Relaxed structures from a DFT study of the reaction O-H* + SiMe2(NMe2)2 → O-SiMe(NMe2)2* + CH4 (first ligand exchange) on amorphous SiO2 with 4.1 OH per nm²

They can include metastable forms and reference structures, such as a clean host or a free molecule. Learned potentials proposed many of the starting structures, and made any amorphous part.

A slab (C6H30N2O60Si30), relaxed in r2SCAN+rVV10 with the first 34 atoms held:
128
Lattice="12.0481 0 0 -0.1842 12.0409 0 0 0 27.5" pbc="T T F"
H 6.495 8.504 6
H 1.397 2.37 6.221
H 5.891 4.253 6.189
H 11.44 11.547 6.235
O 0.269 11.591 6.618
O 0.771 2.226 6.933
O 8.161 3.645 7.092
H 10.633 4.226 7.212
Si 6.606 3.958 7.436
Si 6.571 8.685 7.449
Si 0.771 0.764 7.654
O 7.192 10.182 7.743
H 2.94 4.14 7.884
Si 9.444 3.98 8.027
O 5.941 2.668 8.148
O 7.549 7.546 8.092
O 5.076 8.57 8.086
O 2.237 0.405 8.21
O 6.488 5.182 8.481
O 9.145 0.083 8.704
O 11.695 0.874 8.784
O 9.067 5.368 8.81
O 3.884 10.753 8.875
O 9.703 2.679 8.951
Si 7.654 6.183 8.968
Si 7.948 10.878 9
Si 3.326 0.06 9.347
Si 10.2 1.178 9.301
Si 4.285 9.267 9.312
O 8.806 9.659 9.647
O 2.968 8.441 9.835
O 6.863 11.426 10.101
O 5.329 9.28 10.562
O 2.308 11.819 10.685
Si 3.021 4.299 9.33
O 3.03 5.895 9.464
O 4.47 1.162 9.659
Si 5.366 2.511 9.664
O 4.384 3.741 9.994
O 1.803 3.61 10.15
O 7.316 6.418 10.535
Si 2.85 7.022 10.574
O 6.543 2.607 10.783
O 10.368 1.106 10.901
Si 9.186 9.469 11.219
O 1.405 6.784 11.274
O 10.666 10.002 11.516
O 11.729 3.297 11.551
O 4.126 7.039 11.591
Si 1.295 3.325 11.663
O 8.998 7.953 11.71
Si 7.111 11.501 11.706
O 9.046 3.187 11.772
Si 10.456 2.374 11.914
Si 4.969 8.404 11.914
O 8.004 0.86 12.015
Si 7.618 2.427 11.986
Si 7.661 7.068 11.969
Si 2 0.287 12.133
O 8.154 10.345 12.107
O 1.945 1.922 12.195
O 0.324 11.795 12.371
O 6.408 7.98 12.5
O 1.701 4.58 12.646
Si 1.171 6.129 12.747
O 5.87 11.385 12.741
Si 11.413 10.59 12.821
O 4.001 9.277 12.865
O 7.948 6.024 13.159
O 2.757 11.635 13.265
O 10.732 1.839 13.405
O 11.72 6.16 13.355
O 0.232 9.341 13.375
O 7.081 2.751 13.469
O 1.974 7.186 13.707
H 3.962 5.257 13.821
O 10.351 11.247 13.881
Si 3.379 10.297 13.957
H 5.361 4.262 14.238
Si 1.175 8.466 14.365
Si 5.954 11.344 14.394
Si 10.284 0.716 14.478
H 3.72 2.438 14.509
H 8.006 10.448 14.521
C 4.711 5.065 14.59
H 5.321 5.967 14.686
Si 8.299 6.383 14.726
O 9.717 7.197 14.722
O 8.743 1.031 14.826
H 2.032 1.993 14.795
Si 7.372 1.946 14.89
Si 11.207 6.599 14.865
O 2.302 9.5 14.881
O 7.121 10.314 14.88
O 4.566 10.738 14.945
O 6.225 0.79 14.988
H 7.085 8.264 15.132
C 2.978 2.243 15.284
O 7.156 7.331 15.386
O 0.174 7.763 15.429
O 8.534 5.075 15.611
O 11.222 0.782 15.799
H 7.977 4.204 15.762
H 3.305 1.361 15.852
O 11.248 5.341 15.879
H 10.345 4.982 15.995
O 7.31 2.979 16.074
N 2.795 3.406 16.137
Si 3.895 4.695 16.199
H 11.097 1.53 16.387
H 0.75 3.144 16.501
H 2.158 6.363 16.637
H 6.057 3.649 16.701
H 3.762 7.05 16.898
C 1.687 3.244 17.059
H 6.299 6.052 17.092
C 3.147 6.161 17.055
N 5.331 4.176 17.3
H 1.814 2.351 17.686
H 1.582 4.113 17.708
H 4.507 2.333 17.904
C 6.079 5.326 17.872
H 3.022 6.026 18.132
H 7.019 4.963 18.288
C 4.938 3.221 18.362
H 5.483 5.795 18.654
H 5.824 2.941 18.933
H 4.205 3.68 19.026

A slab (C6H30N2O60Si30), relaxed in r2SCAN+rVV10 with the first 34 atoms held:
128
Lattice="12.0481 0 0 -0.1842 12.0409 0 0 0 27.5" pbc="T T F"
H 6.495 8.504 6
H 1.397 2.37 6.221
H 5.891 4.253 6.189
H 11.44 11.547 6.235
O 0.269 11.591 6.618
O 0.771 2.226 6.933
O 8.161 3.645 7.092
H 10.633 4.226 7.212
Si 6.606 3.958 7.436
Si 6.571 8.685 7.449
Si 0.771 0.764 7.654
O 7.192 10.182 7.743
H 2.94 4.14 7.884
Si 9.444 3.98 8.027
O 5.941 2.668 8.148
O 7.549 7.546 8.092
O 5.076 8.57 8.086
O 2.237 0.405 8.21
O 6.488 5.182 8.481
O 9.145 0.083 8.704
O 11.695 0.874 8.784
O 9.067 5.368 8.81
O 3.884 10.753 8.875
O 9.703 2.679 8.951
Si 7.654 6.183 8.968
Si 7.948 10.878 9
Si 3.326 0.06 9.347
Si 10.2 1.178 9.301
Si 4.285 9.267 9.312
O 8.806 9.659 9.647
O 2.968 8.441 9.835
O 6.863 11.426 10.101
O 5.329 9.28 10.562
O 2.308 11.819 10.685
Si 3.015 4.296 9.326
O 3.03 5.892 9.45
O 4.473 1.161 9.66
Si 5.364 2.513 9.667
O 4.378 3.74 9.993
O 1.795 3.599 10.138
O 7.319 6.418 10.536
Si 2.854 7.017 10.563
O 6.531 2.623 10.799
O 10.342 1.092 10.903
Si 9.193 9.473 11.218
O 1.405 6.778 11.25
O 11.723 3.268 11.545
O 10.676 10 11.508
O 4.134 7.027 11.575
Si 1.29 3.311 11.652
O 8.996 7.961 11.716
Si 7.102 11.492 11.705
O 9.038 3.179 11.783
Si 10.446 2.357 11.92
Si 4.962 8.399 11.91
O 7.956 0.864 12.044
Si 7.602 2.438 12.005
Si 7.656 7.076 11.968
Si 2.007 0.283 12.139
O 8.172 10.361 12.106
O 1.952 1.919 12.199
O 0.329 11.791 12.373
O 6.404 7.987 12.497
O 1.685 4.574 12.623
Si 1.171 6.127 12.722
O 5.859 11.326 12.727
O 3.973 9.258 12.85
Si 11.423 10.581 12.818
O 7.945 6.036 13.165
O 11.713 6.162 13.316
O 2.759 11.622 13.268
O 10.718 1.822 13.411
O 0.227 9.328 13.374
O 7.096 2.774 13.506
O 1.967 7.184 13.681
O 10.363 11.233 13.885
Si 3.366 10.275 13.955
H 3.674 4.344 14.156
H 4.268 5.997 14.335
Si 1.171 8.448 14.361
Si 5.944 11.286 14.379
Si 10.275 0.695 14.481
H 8.003 10.403 14.49
H 1.671 2.985 14.72
Si 8.29 6.421 14.721
O 9.738 7.163 14.735
O 8.725 0.992 14.814
C 4.245 5.007 14.804
Si 11.23 6.558 14.845
O 6.202 0.743 14.947
Si 7.347 1.878 14.863
H 5.28 4.636 14.85
O 2.287 9.488 14.883
O 7.125 10.277 14.868
O 4.565 10.682 14.941
H 3.162 2.124 15.126
H 7.042 8.262 15.153
O 7.154 7.332 15.399
O 0.174 7.736 15.423
C 2.252 2.565 15.543
O 8.454 5.057 15.601
O 11.167 0.79 15.832
O 11.211 5.263 15.798
H 9.385 4.906 15.859
H 1.667 1.751 15.977
H 7.58 3.712 16.055
N 3.652 5.088 16.129
O 7.244 2.797 16.167
H 0.026 4.947 16.314
H 10.899 1.457 16.467
H 4.393 7.006 16.601
Si 2.673 3.856 16.806
H 5.473 5.68 17.039
C 4.417 5.98 16.988
N 1.109 4.562 17.362
H 1.755 6.563 17.443
H 0.333 2.632 17.715
H 4.496 2.755 18.023
H 4.019 5.991 18.003
C 1.213 5.851 18.062
C 0.328 3.621 18.177
H 0.211 6.251 18.242
C 3.494 3.092 18.302
H 11.341 3.967 18.256
H 2.944 2.224 18.672
H 1.719 5.754 19.032
H 3.605 3.792 19.133
H 0.731 3.521 19.191

A slab (C6H30N2O60Si30), relaxed in r2SCAN+rVV10 with the first 34 atoms held:
128
Lattice="12.0481 0 0 -0.1842 12.0409 0 0 0 27.5" pbc="T T F"
H 6.495 8.504 6
H 1.397 2.37 6.221
H 5.891 4.253 6.189
H 11.44 11.547 6.235
O 0.269 11.591 6.618
O 0.771 2.226 6.933
O 8.161 3.645 7.092
H 10.633 4.226 7.212
Si 6.606 3.958 7.436
Si 6.571 8.685 7.449
Si 0.771 0.764 7.654
O 7.192 10.182 7.743
H 2.94 4.14 7.884
Si 9.444 3.98 8.027
O 5.941 2.668 8.148
O 7.549 7.546 8.092
O 5.076 8.57 8.086
O 2.237 0.405 8.21
O 6.488 5.182 8.481
O 9.145 0.083 8.704
O 11.695 0.874 8.784
O 9.067 5.368 8.81
O 3.884 10.753 8.875
O 9.703 2.679 8.951
Si 7.654 6.183 8.968
Si 7.948 10.878 9
Si 3.326 0.06 9.347
Si 10.2 1.178 9.301
Si 4.285 9.267 9.312
O 8.806 9.659 9.647
O 2.968 8.441 9.835
O 6.863 11.426 10.101
O 5.329 9.28 10.562
O 2.308 11.819 10.685
Si 3.018 4.297 9.326
O 3.036 5.893 9.45
O 4.474 1.161 9.66
Si 5.366 2.512 9.668
O 4.38 3.739 9.992
O 1.798 3.604 10.14
O 7.317 6.419 10.536
Si 2.857 7.017 10.563
O 6.533 2.622 10.803
O 10.348 1.096 10.904
O 1.407 6.781 11.248
Si 9.192 9.469 11.216
O 11.723 3.275 11.543
O 10.677 9.997 11.495
O 4.134 7.029 11.577
Si 1.29 3.316 11.652
O 8.995 7.957 11.716
Si 7.105 11.492 11.705
O 9.041 3.178 11.79
Si 10.451 2.361 11.921
Si 4.962 8.4 11.911
O 7.967 0.861 12.034
Si 7.606 2.433 12.008
Si 7.655 7.074 11.969
Si 2.004 0.287 12.137
O 8.17 10.356 12.106
O 1.949 1.922 12.197
O 0.324 11.796 12.368
O 6.405 7.988 12.499
O 1.68 4.579 12.626
Si 1.166 6.133 12.72
O 5.862 11.334 12.73
Si 11.422 10.579 12.804
O 3.974 9.262 12.85
O 7.942 6.031 13.163
O 11.706 6.184 13.304
O 2.755 11.625 13.267
O 10.735 1.828 13.414
O 0.235 9.332 13.358
O 7.103 2.755 13.511
O 1.966 7.185 13.683
O 10.35 11.219 13.868
Si 3.365 10.279 13.953
H 3.629 4.401 14.232
Si 1.171 8.452 14.354
H 7.979 10.351 14.417
Si 5.946 11.282 14.381
Si 10.287 0.693 14.465
H 4.253 6.033 14.48
H 1.664 3.02 14.708
Si 8.291 6.409 14.721
O 9.726 7.179 14.726
O 8.733 0.959 14.798
Si 11.22 6.574 14.836
Si 7.365 1.862 14.87
H 5.242 4.633 14.931
C 4.214 5.024 14.905
O 2.284 9.494 14.881
O 7.124 10.262 14.857
O 4.562 10.687 14.941
O 6.214 0.732 14.965
H 3.127 2.129 15.15
H 7.018 8.226 15.161
O 7.144 7.299 15.41
O 0.162 7.758 15.415
C 2.209 2.574 15.542
O 8.479 5.043 15.589
O 11.214 0.882 15.785
H 9.418 4.895 15.835
O 11.208 5.282 15.782
H 1.589 1.768 15.937
H 7.624 3.693 16.058
O 7.274 2.783 16.17
N 3.627 5.055 16.236
H 0.024 4.956 16.327
H 11.176 0.186 16.444
Si 2.599 3.829 16.848
H 4.428 6.926 16.787
C 4.416 5.886 17.133
H 5.46 5.548 17.178
N 1.028 4.552 17.366
H 0.079 2.675 17.545
H 1.735 6.525 17.544
H 4.358 2.679 18.113
C 0.182 3.602 18.109
C 1.15 5.809 18.118
H 4.011 5.87 18.145
H 11.231 4.029 18.237
H 0.155 6.232 18.281
C 3.351 3.025 18.359
H 2.773 2.159 18.688
H 0.589 3.38 19.102
H 1.621 5.66 19.098
H 3.437 3.705 19.209

A slab (C6H30N2O60Si30), relaxed in r2SCAN+rVV10 with the first 34 atoms held:
128
Lattice="12.0481 0 0 -0.1842 12.0409 0 0 0 27.5" pbc="T T F"
H 6.495 8.504 6
H 1.397 2.37 6.221
H 5.891 4.253 6.189
H 11.44 11.547 6.236
O 0.269 11.59 6.618
O 0.771 2.226 6.933
O 8.161 3.645 7.092
H 10.634 4.226 7.212
Si 6.606 3.958 7.436
Si 6.571 8.685 7.449
Si 0.771 0.764 7.654
O 7.192 10.182 7.744
H 2.94 4.14 7.884
Si 9.444 3.98 8.027
O 5.941 2.668 8.148
O 7.549 7.546 8.092
O 5.076 8.57 8.086
O 2.237 0.405 8.21
O 6.488 5.182 8.481
O 9.145 0.083 8.704
O 11.695 0.874 8.784
O 9.067 5.368 8.81
O 3.884 10.753 8.875
O 9.703 2.679 8.951
Si 7.654 6.183 8.968
Si 7.948 10.878 9
Si 3.326 0.06 9.346
Si 10.2 1.178 9.301
Si 4.285 9.267 9.312
O 8.806 9.659 9.647
O 2.968 8.441 9.835
O 6.863 11.426 10.101
O 5.329 9.28 10.562
O 2.308 11.819 10.685
Si 3.019 4.297 9.326
O 3.037 5.893 9.448
O 4.474 1.161 9.66
Si 5.366 2.512 9.669
O 4.38 3.739 9.993
O 1.797 3.604 10.138
O 7.318 6.42 10.535
Si 2.857 7.017 10.562
O 6.532 2.621 10.804
O 10.346 1.096 10.904
O 1.406 6.78 11.246
Si 9.192 9.47 11.216
O 11.722 3.275 11.539
O 10.676 9.998 11.497
Si 1.289 3.316 11.65
O 4.134 7.028 11.577
O 8.996 7.958 11.716
Si 7.103 11.492 11.704
O 9.04 3.178 11.79
Si 10.451 2.362 11.92
Si 4.962 8.399 11.911
O 7.964 0.861 12.038
Si 7.604 2.433 12.01
Si 7.656 7.073 11.969
Si 2.003 0.286 12.137
O 8.169 10.356 12.105
O 1.948 1.922 12.195
O 0.324 11.795 12.371
O 6.404 7.985 12.5
O 1.68 4.579 12.624
Si 1.166 6.133 12.719
O 5.86 11.33 12.727
Si 11.418 10.581 12.807
O 3.974 9.26 12.85
O 7.945 6.029 13.16
O 11.707 6.181 13.306
O 2.756 11.625 13.266
O 10.737 1.83 13.413
O 0.228 9.334 13.365
O 7.102 2.759 13.513
O 1.965 7.188 13.679
O 10.345 11.224 13.868
Si 3.365 10.278 13.952
H 3.646 4.394 14.189
H 4.262 6.033 14.413
Si 1.169 8.452 14.354
H 7.977 10.344 14.406
Si 5.947 11.279 14.378
Si 10.287 0.699 14.467
H 1.678 3.027 14.693
Si 8.294 6.399 14.72
O 9.729 7.17 14.73
O 8.736 0.972 14.807
Si 11.224 6.569 14.839
Si 7.362 1.864 14.872
H 5.257 4.645 14.888
C 4.227 5.03 14.854
O 2.283 9.494 14.88
O 7.126 10.259 14.853
O 4.563 10.684 14.94
O 6.216 0.729 14.96
H 3.14 2.131 15.129
H 7.02 8.214 15.159
O 7.147 7.289 15.411
O 0.164 7.754 15.416
C 2.227 2.583 15.525
O 8.483 5.03 15.583
O 11.221 0.886 15.783
H 9.419 4.881 15.831
O 11.217 5.276 15.785
H 1.606 1.783 15.93
H 7.609 3.689 16.07
O 7.251 2.782 16.175
N 3.635 5.081 16.182
H 0.035 4.956 16.322
H 11.168 0.202 16.454
H 4.405 6.973 16.707
Si 2.631 3.847 16.818
H 5.464 5.62 17.109
C 4.413 5.937 17.065
N 1.062 4.558 17.357
H 0.127 2.675 17.545
H 1.754 6.537 17.529
H 4.428 2.724 18.05
C 0.233 3.601 18.11
C 1.178 5.817 18.107
H 4.013 5.926 18.08
C 3.42 3.054 18.315
H 11.282 4.023 18.253
H 0.18 6.233 18.274
H 2.862 2.177 18.652
H 0.656 3.378 19.096
H 1.655 5.672 19.085
H 3.511 3.734 19.165

A slab (C5H26N2O60Si30), relaxed in r2SCAN+rVV10 with the first 34 atoms held:
123
Lattice="12.0481 0 0 -0.1842 12.0409 0 0 0 27.5" pbc="T T F"
H 6.495 8.504 6
H 1.397 2.37 6.221
H 5.891 4.253 6.189
H 11.44 11.547 6.235
O 0.269 11.591 6.618
O 0.771 2.226 6.933
O 8.161 3.645 7.092
H 10.633 4.226 7.212
Si 6.606 3.958 7.436
Si 6.571 8.685 7.449
Si 0.771 0.764 7.654
O 7.192 10.182 7.743
H 2.94 4.14 7.884
Si 9.444 3.98 8.027
O 5.941 2.668 8.148
O 7.549 7.546 8.092
O 5.076 8.57 8.086
O 2.237 0.405 8.21
O 6.488 5.182 8.481
O 9.145 0.083 8.704
O 11.695 0.874 8.784
O 9.067 5.368 8.81
O 3.884 10.753 8.875
O 9.703 2.679 8.951
Si 7.654 6.183 8.968
Si 7.948 10.878 9
Si 3.326 0.06 9.347
Si 10.2 1.178 9.301
Si 4.285 9.267 9.312
O 8.806 9.659 9.647
O 2.968 8.441 9.835
O 6.863 11.426 10.101
O 5.329 9.28 10.562
O 2.308 11.819 10.685
Si 3.013 4.291 9.325
O 2.989 5.885 9.469
O 4.469 1.166 9.66
Si 5.363 2.516 9.667
O 4.383 3.75 9.988
O 1.803 3.557 10.118
O 7.318 6.416 10.536
Si 2.836 7.022 10.574
O 6.528 2.621 10.803
O 10.354 1.102 10.902
Si 9.191 9.475 11.221
O 1.389 6.8 11.279
O 11.731 3.294 11.535
O 10.67 10 11.542
Si 1.3 3.304 11.637
O 4.124 7.028 11.576
O 8.994 7.96 11.71
Si 7.104 11.496 11.704
O 9.039 3.189 11.764
Si 10.453 2.38 11.902
Si 4.955 8.398 11.908
O 7.964 0.866 12.043
Si 7.609 2.44 12.002
Si 7.652 7.081 11.965
Si 2.006 0.269 12.144
O 8.169 10.363 12.106
O 1.932 1.904 12.198
O 0.341 11.756 12.396
O 6.4 7.993 12.489
O 1.738 4.572 12.584
Si 1.19 6.107 12.741
O 5.857 11.332 12.722
O 3.965 9.256 12.848
Si 11.409 10.574 12.86
O 7.941 6.054 13.171
O 2.77 11.623 13.273
O 10.731 1.859 13.396
O 11.752 6.052 13.394
O 0.174 9.302 13.443
O 7.121 2.775 13.507
O 1.97 7.177 13.699
O 10.368 11.269 13.92
Si 3.366 10.268 13.959
Si 1.161 8.425 14.395
Si 5.953 11.286 14.371
Si 10.319 0.753 14.497
H 2.676 2.79 14.458
H 8.032 10.458 14.517
Si 8.268 6.474 14.724
O 9.753 7.154 14.734
O 8.763 1.014 14.842
H 1.015 3.285 14.781
O 6.233 0.74 14.94
Si 7.372 1.884 14.868
Si 11.224 6.509 14.888
O 2.277 9.486 14.886
O 7.145 10.289 14.857
O 4.576 10.677 14.935
H 7.078 8.375 15.109
C 1.964 3.022 15.253
O 7.164 7.444 15.362
O 0.191 7.668 15.46
O 8.343 5.127 15.638
H 3.686 1.055 15.725
O 11.217 0.968 15.799
H 2.342 3.911 15.783
H 9.266 4.961 15.915
O 11.044 5.263 15.887
H 7.511 3.741 16.047
N 1.797 1.879 16.129
O 7.243 2.804 16.166
H 11.51 4.443 16.234
C 3.061 1.324 16.581
Si 0.287 1.564 16.837
H 9.64 2.61 17.12
H 2.904 0.425 17.175
H 3.632 2.042 17.188
N 11.681 3.117 17.359
C 10.294 3.092 17.845
H 0.606 11.419 17.855
H 1.533 3.776 18.002
H 9.939 4.113 18.007
C 0.432 0.344 18.22
C 0.495 3.804 18.333
H 0.189 4.85 18.425
H 11.498 0.174 18.667
H 10.203 2.558 18.8
H 1.111 0.679 19.006
H 0.434 3.347 19.329

A slab (C5H26N2O60Si30), relaxed in r2SCAN+rVV10 with the first 34 atoms held:
123
Lattice="12.0481 0 0 -0.1842 12.0409 0 0 0 27.5" pbc="T T F"
H 6.495 8.504 6
H 1.397 2.37 6.221
H 5.891 4.253 6.189
H 11.44 11.547 6.235
O 0.269 11.591 6.618
O 0.771 2.226 6.933
O 8.161 3.645 7.092
H 10.633 4.226 7.212
Si 6.606 3.958 7.436
Si 6.571 8.685 7.449
Si 0.771 0.764 7.654
O 7.192 10.182 7.743
H 2.94 4.14 7.884
Si 9.444 3.98 8.027
O 5.941 2.668 8.148
O 7.549 7.546 8.092
O 5.076 8.57 8.086
O 2.237 0.405 8.21
O 6.488 5.182 8.481
O 9.145 0.083 8.704
O 11.695 0.874 8.784
O 9.067 5.368 8.81
O 3.884 10.753 8.875
O 9.703 2.679 8.951
Si 7.654 6.183 8.968
Si 7.948 10.878 9
Si 3.326 0.06 9.347
Si 10.2 1.178 9.301
Si 4.285 9.267 9.312
O 8.806 9.659 9.647
O 2.968 8.441 9.835
O 6.863 11.426 10.101
O 5.329 9.28 10.562
O 2.308 11.819 10.685
Si 3.017 4.291 9.326
O 3 5.885 9.463
O 4.468 1.166 9.66
Si 5.364 2.515 9.667
O 4.387 3.75 9.988
O 1.81 3.56 10.128
O 7.32 6.414 10.536
Si 2.842 7.02 10.57
O 6.527 2.617 10.806
O 10.352 1.1 10.901
Si 9.189 9.473 11.221
O 1.392 6.792 11.266
O 11.732 3.288 11.533
O 10.669 9.999 11.535
Si 1.301 3.304 11.644
O 4.126 7.028 11.575
O 8.995 7.959 11.711
Si 7.102 11.496 11.706
O 9.035 3.192 11.755
Si 10.448 2.382 11.895
Si 4.96 8.396 11.909
O 7.967 0.865 12.042
Si 7.609 2.439 12.004
Si 7.655 7.076 11.968
Si 2.003 0.27 12.142
O 8.166 10.36 12.106
O 1.935 1.906 12.215
O 0.332 11.767 12.389
O 6.403 7.988 12.49
O 1.725 4.571 12.598
Si 1.18 6.111 12.73
O 5.855 11.341 12.726
O 3.974 9.257 12.852
Si 11.41 10.574 12.85
O 7.946 6.047 13.172
O 2.752 11.613 13.276
O 10.713 1.857 13.388
O 11.735 6.084 13.361
O 0.187 9.311 13.432
O 7.128 2.775 13.511
O 1.968 7.173 13.69
O 10.364 11.263 13.911
Si 3.364 10.264 13.96
Si 1.16 8.421 14.387
Si 5.942 11.297 14.378
Si 10.303 0.744 14.481
H 8.013 10.449 14.523
H 0.973 2.506 14.627
Si 8.275 6.459 14.727
O 9.748 7.161 14.738
O 8.755 0.999 14.845
O 6.225 0.75 14.95
Si 7.373 1.885 14.875
Si 11.218 6.505 14.874
O 2.283 9.472 14.885
O 7.125 10.289 14.864
O 4.562 10.693 14.94
H 7.06 8.339 15.122
H 1.916 3.908 15.154
O 7.155 7.408 15.372
O 0.185 7.671 15.447
C 1.476 2.961 15.478
O 8.383 5.109 15.633
O 11.248 0.958 15.755
H 2.295 2.306 15.801
O 11.082 5.23 15.839
H 9.316 4.952 15.894
H 7.546 3.742 16.047
H 11.674 4.39 16.049
O 7.269 2.808 16.172
H 1.133 11.724 16.163
N 0.505 3.208 16.557
Si 11.717 1.733 17.112
C 1.362 11.735 17.228
H 1.559 4.862 17.331
H 2.43 11.962 17.346
H 9.533 2.758 17.521
H 1.192 10.724 17.617
C 1.18 3.896 17.673
N 0.706 0.656 17.923
C 10.277 2.254 18.144
H 2.023 3.311 18.059
H 0.476 4.08 18.485
H 9.789 1.379 18.577
H 10.537 2.931 18.958
C 0.942 0.694 19.351
H 1.97 0.996 19.588
H 0.264 1.395 19.838
H 0.594 11.746 19.798

A slab (C5H26N2O60Si30), relaxed in r2SCAN+rVV10 with the first 34 atoms held:
123
Lattice="12.0481 0 0 -0.1842 12.0409 0 0 0 27.5" pbc="T T F"
H 6.495 8.504 6
H 1.397 2.37 6.221
H 5.891 4.253 6.189
H 11.44 11.547 6.235
O 0.269 11.591 6.618
O 0.771 2.226 6.933
O 8.161 3.645 7.092
H 10.633 4.226 7.212
Si 6.606 3.958 7.436
Si 6.571 8.685 7.449
Si 0.771 0.764 7.654
O 7.192 10.182 7.743
H 2.94 4.14 7.884
Si 9.444 3.98 8.027
O 5.941 2.668 8.148
O 7.549 7.546 8.092
O 5.076 8.57 8.086
O 2.237 0.405 8.21
O 6.488 5.182 8.481
O 9.145 0.083 8.704
O 11.695 0.874 8.784
O 9.067 5.368 8.81
O 3.884 10.753 8.875
O 9.703 2.679 8.951
Si 7.654 6.183 8.968
Si 7.948 10.878 9
Si 3.326 0.06 9.347
Si 10.2 1.178 9.301
Si 4.285 9.267 9.312
O 8.806 9.659 9.647
O 2.968 8.441 9.835
O 6.863 11.426 10.101
O 5.329 9.28 10.562
O 2.308 11.819 10.685
Si 3.021 4.299 9.324
O 3.014 5.894 9.46
O 4.468 1.165 9.66
Si 5.364 2.515 9.668
O 4.387 3.75 9.988
O 1.808 3.586 10.13
O 7.319 6.416 10.536
Si 2.844 7.021 10.573
O 6.526 2.615 10.808
O 10.353 1.103 10.902
Si 9.187 9.477 11.222
O 1.398 6.778 11.273
O 11.729 3.298 11.519
O 10.663 10.008 11.546
Si 1.298 3.312 11.642
O 4.125 7.032 11.581
O 9.035 3.194 11.749
O 8.995 7.961 11.709
Si 7.102 11.499 11.706
Si 10.45 2.389 11.89
Si 4.959 8.401 11.911
O 7.968 0.866 12.047
Si 7.611 2.441 12.004
Si 7.654 7.08 11.966
Si 1.999 0.274 12.136
O 8.161 10.36 12.107
O 1.931 1.908 12.189
O 0.331 11.77 12.393
O 6.404 7.995 12.489
O 1.716 4.564 12.62
Si 1.182 6.109 12.744
O 5.852 11.345 12.723
O 3.975 9.263 12.855
Si 11.404 10.584 12.862
O 7.942 6.055 13.172
O 2.754 11.621 13.272
O 10.725 1.874 13.385
O 11.737 6.08 13.38
O 0.177 9.318 13.443
O 7.138 2.781 13.513
O 1.964 7.185 13.694
O 10.368 11.283 13.925
Si 3.363 10.272 13.961
Si 1.156 8.431 14.394
Si 5.945 11.304 14.374
Si 10.326 0.771 14.492
H 8.018 10.461 14.526
H 1.386 2.995 14.658
Si 8.265 6.479 14.726
O 9.744 7.171 14.733
O 6.242 0.754 14.947
O 8.778 1.027 14.864
H 2.3 1.502 14.892
Si 7.383 1.895 14.879
Si 11.214 6.518 14.884
O 2.279 9.487 14.887
O 7.128 10.294 14.859
O 4.562 10.706 14.939
H 7.064 8.372 15.109
C 1.805 2.324 15.41
O 7.152 7.441 15.361
O 0.185 7.677 15.458
O 8.354 5.136 15.643
O 11.259 1.009 15.773
H 2.581 2.879 15.94
H 9.286 4.975 15.904
O 11.046 5.262 15.864
H 7.527 3.751 16.058
O 7.252 2.817 16.175
H 11.513 4.428 16.249
Si 0.47 1.733 16.536
H 3.116 0.89 17.181
H 9.776 2.558 17.161
N 11.797 3.185 17.258
H 2.485 11.276 17.603
N 1.084 0.624 17.666
C 2.486 0.291 17.837
H 1.645 3.967 17.78
C 10.46 3.044 17.856
H 10.063 4.035 18.096
C 0.649 3.853 18.211
H 11.207 0.056 18.296
H 0.166 10.794 18.305
H 0.264 4.85 18.44
C 0.021 11.865 18.499
H 10.486 2.463 18.785
H 2.812 0.466 18.87
H 0.74 3.289 19.147
H 0.211 12.04 19.566
